Relaxed structures: P6/mmm MgB2(10-10) on P-1 Mg2V2O7(001)

5 cells of MgB2(10-10) on 2 of Mg2V2O7(001), with [2-423] along [110]; the film is strained by +2.4% and −4.7% in the plane and +0.0% along its normal. The learned potential PET-MAD placed the film on the substrate, for up to three pairs of terminations. DFT then relaxed up to 6 Å on each side of the interface, with the rest of the substrate held and the rest of the film rigid, and the same atoms of each slab alone.

The interface (50 B, 41 Mg, 56 O and 16 V atoms), relaxed in r2SCAN+rVV10:
163
Lattice="4.1387 5.3092 0 -5.7073 5.3092 0 0 0 46.08" pbc="T T F"
O -2.288 3.109 6.582
O -3.072 8.419 6.582
O -4.735 6.157 6.849
O 0.188 6.157 6.849
Mg -0.893 4.484 7.16
Mg -1.677 9.793 7.16
V 1.551 2.268 7.538
V 0.766 7.577 7.538
O 0.281 3.264 8.121
O -0.503 8.573 8.121
O -2.045 5.15 8.53
O 2.878 5.15 8.53
O -3.469 7.342 9.204
O 1.454 7.342 9.204
V -2.505 5.978 9.855
V 2.419 5.978 9.855
Mg 0.738 3.04 10.346
Mg -0.046 8.349 10.346
O -0.331 1.285 10.633
O -1.115 6.594 10.633
O -3.447 4.901 10.787
O 1.476 4.901 10.787
O -0.739 3.85 11.619
O -1.523 9.159 11.619
O -3.796 7.454 11.871
O 1.127 7.454 11.871
Mg -4.864 5.694 12.081
Mg 0.059 5.694 12.081
V -1.657 2.856 12.643
V -2.441 8.165 12.643
O -0.606 1.557 13.338
O -1.39 6.866 13.338
O -2.156 3.76 13.918
O 2.767 3.76 13.918
O -4.539 5.254 14.09
O 0.384 5.254 14.09
V 0.088 1.019 14.892
V -0.697 6.328 14.892
Mg -3.36 4.243 15.402
Mg 1.563 4.243 15.402
O 0.874 2.345 15.57
O 0.09 7.654 15.57
O -2.129 5.884 15.821
O 2.794 5.884 15.821
O -4.686 5.246 16.662
O 0.237 5.246 16.662
O -1.981 3.476 16.913
O -2.765 8.785 16.913
Mg -3.454 6.887 17.081
Mg 1.469 6.887 17.081
V -1.195 4.802 17.591
V 3.728 4.802 17.591
O -2.276 5.876 18.393
O 2.647 5.876 18.393
O 1.049 2.061 18.565
O 0.265 7.37 18.565
O -0.501 4.264 19.145
O -1.285 9.573 19.145
V 0.55 2.966 19.84
V -0.234 8.275 19.84
Mg -1.95 5.437 20.402
Mg 2.973 5.437 20.402
O -3.026 3.695 20.61
O 1.912 3.672 20.612
O -0.382 1.96 20.857
O -1.152 7.261 20.854
O -3.333 6.169 21.762
O 1.555 6.256 21.764
O -0.759 4.495 21.901
O -1.499 9.843 21.902
Mg -1.905 2.82 21.966
Mg -2.617 8.061 22.046
V 0.645 5.121 22.683
V -4.299 5.164 22.748
O 1.751 3.877 23.271
O -3.272 3.781 23.498
O -4.858 6.148 23.965
O -2.077 7.717 24.046
O 0.182 5.811 24.11
V 2.709 3.638 24.812
Mg -1.343 6.303 25.158
V -3.048 3.366 25.269
Mg 0.231 1.418 25.754
O -2.743 5.107 25.835
O -1.551 2.485 25.853
O 1.384 3.096 25.924
O 3.677 4.762 25.856
O -0.159 7.597 26.032
B -2.953 5.509 27.213
B -1.55 2.485 27.303
B 1.29 3.428 27.311
B -0.169 6.992 27.312
B -1.775 9.938 27.269
B -4.426 5.137 28.034
B -1.583 6.232 28.022
B -0.118 2.944 28.141
B 2.609 4.073 28.179
B 1.216 7.328 28.203
Mg 0.519 5.156 28.875
Mg -0.835 0.885 29.009
Mg -2.248 4.088 29.007
Mg -3.699 7.223 28.963
Mg -0.973 8.376 29.009
B -4.417 5.16 29.826
B -1.588 6.22 29.816
B -0.14 3.013 29.865
B 2.623 4.082 29.88
B 1.219 7.259 29.894
B -2.999 5.677 30.747
B -1.534 2.491 30.815
B 1.236 3.557 30.802
B -0.201 6.743 30.775
B -1.664 9.929 30.786
Mg -0.874 4.623 31.648
Mg 0.588 1.426 31.656
Mg -3.676 3.563 31.654
Mg 1.914 5.679 31.66
Mg -2.33 7.8 31.656
B -1.547 2.495 32.543
B 1.25 3.557 32.543
B -3.002 5.681 32.543
B -0.205 6.743 32.543
B -1.66 9.928 32.543
B -0.148 3.026 33.429
B 2.649 4.088 33.429
B -4.4 5.15 33.429
B -1.603 6.212 33.429
B 1.194 7.274 33.429
Mg -0.819 0.903 34.315
Mg -2.274 4.088 34.315
Mg 0.523 5.15 34.315
Mg -3.73 7.274 34.315
Mg -0.933 8.335 34.315
B -0.151 3.028 35.198
B 2.646 4.089 35.198
B -4.403 5.151 35.198
B -1.606 6.213 35.198
B 1.191 7.275 35.198
B -1.55 2.497 36.059
B 1.247 3.559 36.059
B -3.005 5.683 36.059
B -0.208 6.744 36.059
B -1.663 9.93 36.059
Mg 0.578 1.433 36.918
Mg -3.674 3.557 36.918
Mg -0.877 4.619 36.918
Mg 1.919 5.681 36.918
Mg -2.333 7.805 36.918
B -1.552 2.495 37.852
B 1.245 3.557 37.852
B -3.007 5.68 37.852
B -0.21 6.742 37.852
B -1.665 9.928 37.852
B -0.15 3.022 38.624
B 2.647 4.084 38.624
B -4.402 5.146 38.624
B -1.605 6.208 38.624
B 1.192 7.269 38.624
Mg -0.828 0.901 39.565
Mg -2.283 4.087 39.565
Mg 0.514 5.148 39.565
Mg -3.738 7.272 39.565
Mg -0.941 8.334 39.565

The strained slab of P6/mmm MgB2(10-10) alone (50 B and 25 Mg atoms), relaxed in r2SCAN+rVV10:
75
Lattice="4.1387 5.3092 0 -5.7073 5.3092 0 0 0 25.6" pbc="T T F"
B -1.55 2.526 6.788
B 1.247 3.588 6.788
B -3.005 5.712 6.788
B -0.208 6.773 6.788
B -1.663 9.959 6.788
B -0.151 3.057 7.261
B 2.646 4.119 7.261
B -4.403 5.181 7.262
B -1.607 6.243 7.262
B 1.19 7.304 7.262
Mg -0.822 0.933 8.277
Mg -2.277 4.119 8.277
Mg 0.519 5.181 8.277
Mg -3.733 7.304 8.277
Mg -0.936 8.366 8.277
B -0.151 3.057 9.146
B 2.645 4.119 9.146
B -4.404 5.181 9.146
B -1.607 6.242 9.146
B 1.191 7.304 9.146
B -1.55 2.526 9.997
B 1.247 3.588 9.997
B -3.005 5.712 9.997
B -0.208 6.773 9.997
B -1.664 9.959 9.997
Mg 0.576 1.464 10.91
Mg -3.676 3.588 10.91
Mg -0.879 4.649 10.91
Mg 1.918 5.711 10.91
Mg -2.334 7.835 10.91
B -1.55 2.526 11.777
B 1.247 3.588 11.777
B -3.005 5.711 11.777
B -0.208 6.773 11.777
B -1.663 9.959 11.777
B -0.151 3.057 12.662
B 2.646 4.119 12.662
B -4.403 5.181 12.662
B -1.606 6.242 12.662
B 1.19 7.304 12.662
Mg -0.822 0.933 13.548
Mg -2.277 4.119 13.548
Mg 0.52 5.181 13.548
Mg -3.733 7.304 13.548
Mg -0.936 8.366 13.548
B -0.154 3.058 14.432
B 2.643 4.12 14.432
B -4.406 5.182 14.432
B -1.609 6.244 14.432
B 1.188 7.305 14.432
B -1.553 2.527 15.292
B 1.244 3.589 15.292
B -3.008 5.713 15.292
B -0.211 6.775 15.292
B -1.666 9.96 15.292
Mg 0.575 1.464 16.151
Mg -3.678 3.588 16.151
Mg -0.881 4.65 16.151
Mg 1.916 5.711 16.151
Mg -2.336 7.835 16.151
B -1.555 2.525 17.086
B 1.242 3.587 17.086
B -3.01 5.711 17.086
B -0.213 6.773 17.086
B -1.668 9.958 17.086
B -0.153 3.052 17.858
B 2.644 4.114 17.858
B -4.405 5.176 17.858
B -1.608 6.238 17.858
B 1.189 7.3 17.858
Mg -0.831 0.932 18.799
Mg -2.286 4.117 18.799
Mg 0.511 5.179 18.799
Mg -3.741 7.303 18.799
Mg -0.944 8.364 18.799

The interface (50 B, 41 Mg, 56 O and 16 V atoms), relaxed in r2SCAN+rVV10:
163
Lattice="4.1387 5.3092 0 -5.7073 5.3092 0 0 0 48" pbc="T T F"
O -2.288 3.109 7.385
O -3.072 8.419 7.385
O -4.735 6.157 7.652
O 0.188 6.157 7.652
Mg -0.893 4.484 7.963
Mg -1.677 9.793 7.963
V 1.551 2.268 8.342
V 0.766 7.577 8.342
O 0.281 3.264 8.924
O -0.503 8.573 8.924
O -2.045 5.15 9.333
O 2.878 5.15 9.333
O -3.469 7.342 10.007
O 1.454 7.342 10.007
V -2.505 5.978 10.658
V 2.419 5.978 10.658
Mg 0.738 3.04 11.149
Mg -0.046 8.349 11.149
O -0.331 1.285 11.436
O -1.115 6.594 11.436
O -3.447 4.901 11.591
O 1.476 4.901 11.591
O -0.739 3.85 12.422
O -1.523 9.159 12.422
O -3.796 7.454 12.674
O 1.127 7.454 12.674
Mg -4.864 5.694 12.884
Mg 0.059 5.694 12.884
V -1.657 2.856 13.447
V -2.441 8.165 13.447
O -0.606 1.557 14.141
O -1.39 6.866 14.141
O -2.156 3.76 14.721
O 2.767 3.76 14.721
O -4.539 5.254 14.893
O 0.384 5.254 14.893
V 0.088 1.019 15.695
V -0.697 6.328 15.695
Mg -3.36 4.243 16.205
Mg 1.563 4.243 16.205
O 0.874 2.345 16.373
O 0.09 7.654 16.373
O -2.129 5.884 16.624
O 2.794 5.884 16.624
O -4.686 5.246 17.465
O 0.237 5.246 17.465
O -1.981 3.476 17.716
O -2.765 8.785 17.716
Mg -3.454 6.887 17.884
Mg 1.469 6.887 17.884
V -1.195 4.802 18.394
V 3.728 4.802 18.394
O -2.276 5.876 19.197
O 2.647 5.876 19.197
O 1.049 2.061 19.368
O 0.265 7.37 19.368
O -0.501 4.264 19.948
O -1.285 9.573 19.948
V 0.55 2.966 20.643
V -0.234 8.275 20.643
Mg -1.95 5.437 21.205
Mg 2.973 5.437 21.205
O -3.013 3.666 21.43
O 1.89 3.71 21.427
O -0.367 1.949 21.661
O -1.161 7.27 21.672
O -3.38 6.28 22.525
O 1.599 6.162 22.573
O -0.682 4.498 22.672
O -1.549 9.831 22.709
Mg -2.671 8.136 22.758
Mg -1.831 2.758 22.874
V 0.69 5.065 23.506
V -4.314 5.207 23.473
O -3.204 3.965 24.096
O 1.749 3.682 24.255
O 0.129 5.982 24.757
O -1.364 2.461 24.897
O -4.776 5.949 24.88
V -2.392 3.625 25.66
Mg -0.546 1.123 26.007
V 1.974 3.386 26.053
Mg -0.673 6.645 26.4
O -1.521 4.785 26.614
O -2.317 7.801 26.55
O 2.275 5.012 26.676
O 0.581 8.213 26.688
O 0.699 2.554 26.923
Mg -0.873 4.476 28.517
Mg -3.664 3.482 28.593
Mg 1.955 5.626 28.572
Mg -2.277 7.706 28.619
Mg 0.664 1.416 28.66
B -0.173 6.605 29.511
B -1.511 2.396 29.59
B -2.988 5.634 29.648
B -1.611 9.858 29.626
B 1.282 3.494 29.788
B 2.697 4.021 30.331
B 1.22 7.184 30.35
B -0.128 2.955 30.359
B -4.368 5.067 30.383
B -1.566 6.113 30.37
Mg -0.798 0.834 31.308
Mg -2.252 4.009 31.291
Mg 0.515 5.112 31.321
Mg -0.873 8.23 31.293
Mg -3.669 7.174 31.353
B -0.114 2.959 32.232
B 2.672 4.012 32.24
B -4.364 5.058 32.225
B -1.572 6.129 32.207
B 1.219 7.207 32.187
B -1.523 2.421 33.058
B 1.278 3.486 33.065
B -2.968 5.601 33.075
B -0.175 6.671 33.072
B -1.628 9.85 33.056
Mg 0.609 1.358 33.966
Mg -3.643 3.481 33.966
Mg -0.846 4.543 33.966
Mg 1.951 5.605 33.966
Mg -2.301 7.729 33.966
B -1.517 2.42 34.852
B 1.28 3.481 34.852
B -2.972 5.605 34.852
B -0.175 6.667 34.852
B -1.63 9.852 34.852
B -0.118 2.95 35.737
B 2.679 4.012 35.737
B -4.37 5.074 35.737
B -1.573 6.136 35.737
B 1.224 7.198 35.737
Mg -0.79 0.825 36.589
Mg -2.245 4.011 36.589
Mg 0.552 5.072 36.589
Mg -3.7 7.196 36.589
Mg -0.903 8.258 36.589
B -0.121 2.95 37.497
B 2.676 4.011 37.497
B -4.373 5.073 37.497
B -1.576 6.135 37.497
B 1.221 7.197 37.497
B -1.518 2.419 38.35
B 1.278 3.481 38.35
B -2.974 5.604 38.35
B -0.177 6.666 38.35
B -1.632 9.852 38.35
Mg 0.607 1.357 39.196
Mg -3.645 3.481 39.196
Mg -0.848 4.543 39.196
Mg 1.949 5.605 39.196
Mg -2.303 7.728 39.196
B -1.523 2.418 40.217
B 1.274 3.48 40.217
B -2.978 5.604 40.217
B -0.181 6.665 40.217
B -1.636 9.851 40.217
B -0.124 2.952 40.714
B 2.673 4.014 40.714
B -4.376 5.076 40.714
B -1.579 6.138 40.714
B 1.218 7.199 40.714

The strained slab of P6/mmm MgB2(10-10) alone (50 B and 25 Mg atoms), relaxed in r2SCAN+rVV10:
75
Lattice="4.1387 5.3092 0 -5.7073 5.3092 0 0 0 25.6" pbc="T T F"
Mg 0.645 1.381 6.68
Mg -3.608 3.504 6.68
Mg -0.811 4.566 6.68
Mg 1.986 5.628 6.68
Mg -2.266 7.752 6.68
B -1.48 2.441 7.702
B 1.317 3.502 7.702
B -2.935 5.626 7.702
B -0.138 6.688 7.702
B -1.593 9.873 7.702
B -0.082 2.972 8.46
B 2.716 4.034 8.46
B -4.334 5.096 8.46
B -1.537 6.158 8.46
B 1.26 7.22 8.46
Mg -0.752 0.848 9.398
Mg -2.207 4.034 9.398
Mg 0.59 5.096 9.398
Mg -3.662 7.219 9.398
Mg -0.865 8.281 9.398
B -0.082 2.973 10.287
B 2.715 4.034 10.287
B -4.334 5.096 10.287
B -1.537 6.158 10.287
B 1.26 7.22 10.287
B -1.48 2.442 11.157
B 1.317 3.503 11.157
B -2.935 5.627 11.157
B -0.138 6.689 11.157
B -1.593 9.874 11.157
Mg 0.646 1.379 12.05
Mg -3.606 3.503 12.05
Mg -0.809 4.565 12.05
Mg 1.988 5.627 12.05
Mg -2.264 7.751 12.05
B -1.48 2.441 12.936
B 1.317 3.503 12.936
B -2.935 5.627 12.936
B -0.138 6.689 12.936
B -1.593 9.874 12.936
B -0.081 2.972 13.822
B 2.716 4.034 13.822
B -4.333 5.096 13.822
B -1.536 6.158 13.822
B 1.261 7.22 13.822
Mg -0.753 0.847 14.674
Mg -2.208 4.033 14.674
Mg 0.589 5.094 14.674
Mg -3.663 7.218 14.674
Mg -0.866 8.28 14.674
B -0.084 2.971 15.582
B 2.713 4.033 15.582
B -4.336 5.095 15.582
B -1.539 6.157 15.582
B 1.258 7.219 15.582
B -1.482 2.441 16.435
B 1.315 3.502 16.435
B -2.937 5.626 16.435
B -0.14 6.688 16.435
B -1.595 9.874 16.435
Mg 0.644 1.379 17.28
Mg -3.608 3.503 17.28
Mg -0.811 4.565 17.28
Mg 1.986 5.626 17.28
Mg -2.266 7.75 17.28
B -1.486 2.44 18.302
B 1.311 3.502 18.302
B -2.941 5.625 18.302
B -0.144 6.687 18.302
B -1.599 9.873 18.302
B -0.087 2.974 18.799
B 2.71 4.036 18.799
B -4.339 5.098 18.799
B -1.542 6.16 18.799
B 1.255 7.221 18.799
